Relaxed structures: Im-3m Ta(100) on Pbam Pb3O4(100)

3 cells of Ta(100) on 1 of Pb3O4(100), with [001] along [001]; the film is strained by +4.4% and +0.0% in the plane and −2.9% along its normal. The learned potential PET-MAD placed the film on the substrate, for up to three pairs of terminations. DFT then relaxed up to 6 Å on each side of the interface, with the rest of the substrate held and the rest of the film rigid, and the same atoms of each slab alone.

The interface (O28Pb21Ta21), relaxed in r2SCAN+rVV10:
70
Lattice="3.439 0 0 0 9.8833 0 0 0 48" pbc="T T F"
O 1.724 1.006 6.989
O 0.002 8.006 7.02
Pb 0.003 0.054 7.905
Pb 1.721 3.101 8.039
Pb 1.721 6.942 8
O 0.003 1.98 9.039
O 1.72 8.987 9.082
O 1.72 4.048 10.281
O 3.436 6.847 10.369
Pb 1.723 1.833 11.365
Pb 0 4.949 11.396
Pb 1.717 8.053 11.399
O 0 3.029 12.399
O 1.72 5.833 12.496
O 1.72 0.891 13.684
O 0 7.971 13.781
Pb 1.72 3.094 14.739
Pb 0 0 14.792
Pb 1.72 6.789 14.845
O 0 1.912 15.803
O 1.72 8.992 15.9
O 1.72 4.051 17.088
O 0 6.854 17.186
Pb 1.72 1.848 18.143
Pb 0 4.942 18.196
Pb 1.72 8.036 18.249
O 0 3.029 19.207
O 1.72 5.833 19.304
O 1.72 0.891 20.492
O 0 7.971 20.59
Pb 1.72 3.094 21.547
Pb 0 0 21.6
Pb 1.72 6.789 21.653
O 0 1.912 22.611
O 1.72 8.992 22.708
O 1.72 4.051 23.896
O 0 6.854 23.994
Pb 1.748 1.851 24.682
Pb 1.726 8.073 24.889
Pb 3.437 4.904 25.302
O 0.07 2.467 26.216
O 1.625 4.796 27.4
O 1.644 0.114 27.456
O 3.205 7.345 27.675
Pb 1.872 2.623 27.909
Pb 3.348 9.335 28.624
Pb 1.508 6.329 28.761
O 0.301 2.011 30.16
O 2.068 4.326 30.928
Ta 0.351 3.493 31.442
Ta 0.287 0.605 31.537
Ta 0.347 7.253 31.635
Ta 2.073 5.409 32.968
Ta 2.039 8.662 33.111
Ta 2.05 1.977 33.298
Ta 0.346 3.753 34.65
Ta 0.345 6.953 34.678
Ta 0.337 0.331 34.781
Ta 2.063 2.015 36.332
Ta 2.063 5.31 36.332
Ta 2.063 8.604 36.332
Ta 0.344 0.368 37.954
Ta 0.344 3.662 37.954
Ta 0.344 6.957 37.954
Ta 2.059 2.012 39.598
Ta 2.059 5.306 39.598
Ta 2.059 8.601 39.598
Ta 0.338 0.366 40.982
Ta 0.338 3.661 40.982
Ta 0.338 6.955 40.982

The strained slab of Im-3m Ta(100) alone (Ta21), relaxed in r2SCAN+rVV10:
21
Lattice="3.439 0 0 0 9.8833 0 0 0 22.4" pbc="T T F"
Ta 0.396 0.411 6.55
Ta 0.396 3.705 6.55
Ta 0.396 7.001 6.551
Ta 2.115 2.059 7.926
Ta 2.115 5.353 7.925
Ta 2.116 8.648 7.926
Ta 0.396 0.412 9.556
Ta 0.396 3.707 9.556
Ta 0.396 7 9.556
Ta 2.116 2.059 11.2
Ta 2.116 5.354 11.2
Ta 2.116 8.648 11.2
Ta 0.397 0.412 12.822
Ta 0.397 3.706 12.822
Ta 0.397 7.001 12.822
Ta 2.113 2.056 14.466
Ta 2.113 5.35 14.466
Ta 2.113 8.645 14.466
Ta 0.391 0.41 15.849
Ta 0.391 3.704 15.849
Ta 0.391 6.999 15.849
